Relaxed surfaces of ScTi3N4 (Cmmm)

Miller indices refer to the conventional cell with roughly a = 6.1 Å, b = 8.6 Å, c = 3.0 Å. A slab's termination, or an adsorbate's site, needn't be the most stable one. Unless it was free, the lattice is the bulk crystal's, which may come from another functional.

A (201) slab with O added as an adsorbate (16 N, 1 O, 4 Sc and 12 Ti atoms), relaxed in r2SCAN with the first 16 atoms held:
33
Lattice="6.068 0 0 0.0034 6.068 0 0 0 21.4122" pbc="T T F"
Sc 1.507 1.506 6.201
N 3.068 3.066 6.209
N 6.026 6.023 6.189
N 6.034 3.063 6.25
N 3.067 6.033 6.25
Ti 4.53 1.539 6.404
Ti 1.541 4.529 6.404
Ti 4.557 4.554 6.382
N 1.54 1.539 8.349
N 4.533 4.53 8.31
Sc 0.012 0.012 8.41
N 4.533 1.541 8.356
Ti 3.021 3.02 8.402
N 1.544 4.532 8.356
Ti 3.003 0.04 8.457
Ti 0.041 3.003 8.457
Ti 1.523 1.561 10.509
Ti 4.559 1.583 10.497
N 0.032 3.017 10.529
Ti 1.52 4.488 10.501
Sc 4.566 4.522 10.534
N 0.025 0.032 10.607
N 3.018 0.029 10.572
N 3.016 3.017 10.579
Ti 3.03 0.023 12.514
Ti 0.008 0.038 12.551
N 1.504 1.472 12.645
N 4.562 1.486 12.629
N 1.505 4.636 12.626
N 4.551 4.663 12.713
Sc 3.025 3.05 12.773
Ti 6.064 3.066 13.08
O 0.04 3.04 14.711

A (201) slab (16 N, 4 Sc and 12 Ti atoms), relaxed in r2SCAN with the first 16 atoms held:
32
Lattice="6.068 0 0 0.0034 6.068 0 0 0 21.4122" pbc="T T F"
Sc 1.507 1.506 6.201
N 3.068 3.066 6.209
N 6.026 6.023 6.189
N 6.034 3.063 6.25
N 3.067 6.033 6.25
Ti 4.53 1.539 6.404
Ti 1.541 4.529 6.404
Ti 4.557 4.554 6.382
N 1.54 1.539 8.349
N 4.533 4.53 8.31
Sc 0.012 0.012 8.41
N 4.533 1.541 8.356
Ti 3.021 3.02 8.402
N 1.544 4.532 8.356
Ti 3.003 0.04 8.457
Ti 0.041 3.003 8.457
Ti 1.534 1.535 10.51
Ti 4.518 1.551 10.457
Ti 1.553 4.519 10.457
Sc 4.546 4.544 10.501
N 0.024 0.025 10.596
N 3.014 0.025 10.551
N 0.026 3.015 10.551
N 3.016 3.016 10.559
Ti 0.001 0.002 12.527
Ti 3.014 0.029 12.508
Ti 0.027 3.017 12.507
N 1.49 1.491 12.706
N 4.59 1.493 12.658
Sc 3.05 3.05 12.708
N 1.494 4.592 12.658
N 4.603 4.6 12.727
